Relaxed surfaces of SiW2Mn2B4 (Immm)

Miller indices refer to the conventional cell with roughly a = 3.0 Å, b = 18.5 Å, c = 3.1 Å. A slab's termination, or an adsorbate's site, needn't be the most stable one. Unless it was free, the lattice is the bulk crystal's, which may come from another functional.

A (010) slab (16 B, 8 Mn, 4 Si and 8 W atoms, net moment 18.1 μB), relaxed in r2SCAN:
36
Lattice="4.3222 0 0 0.1004 4.3211 0 0 0 33.4242" pbc="T T F"
Si 0 0 7.546
W 2.161 0 8.908
W 0.05 2.161 8.908
B 2.211 2.161 9.61
B 0 0 9.712
B 3.257 1.09 10.662
B 1.166 3.231 10.662
Mn 1.112 1.087 11.229
Mn 3.31 3.234 11.229
Mn 3.268 1.079 12.842
Mn 1.154 3.243 12.842
B 1.106 1.081 13.409
B 3.316 3.24 13.409
B 2.161 0 14.397
B 0.05 2.161 14.397
W 0 0 15.191
W 2.211 2.161 15.193
Si 2.161 0 16.712
Si 0.05 2.161 16.712
W 0 0 18.231
W 2.211 2.161 18.234
B 2.161 0 19.027
B 0.05 2.161 19.027
B 1.105 1.08 20.016
B 3.318 3.242 20.016
Mn 3.265 1.082 20.582
Mn 1.158 3.239 20.582
Mn 1.099 1.074 22.195
Mn 3.323 3.247 22.195
B 3.277 1.07 22.762
B 1.146 3.251 22.762
B 2.211 2.161 23.713
B 0 0 23.814
W 2.161 0 24.516
W 0.05 2.161 24.516
Si 2.211 2.161 25.878

A (010) slab (8 B, 4 Mn, 2 Si and 4 W atoms, net moment 9.1 μB), relaxed in r2SCAN with the first 8 atoms held:
18
Lattice="3.0206 0 0 0 3.0916 0 0 0 31.9046" pbc="T T F"
Mn 1.51 0 12.843
B 0 1.546 13.413
B 1.51 1.546 14.401
W 0 0 15.192
Si 1.51 1.546 16.712
W 0 0 18.232
B 1.51 1.546 19.023
B 0 1.546 20.012
Si 0 0 7.407
W 1.51 1.546 8.915
B 0 0 9.682
B 1.51 0 10.68
Mn 0 1.546 11.235
Mn 1.51 0 20.581
Mn 0 1.546 22.192
B 1.51 0 22.784
B 0 0 23.872
W 1.51 1.546 24.431
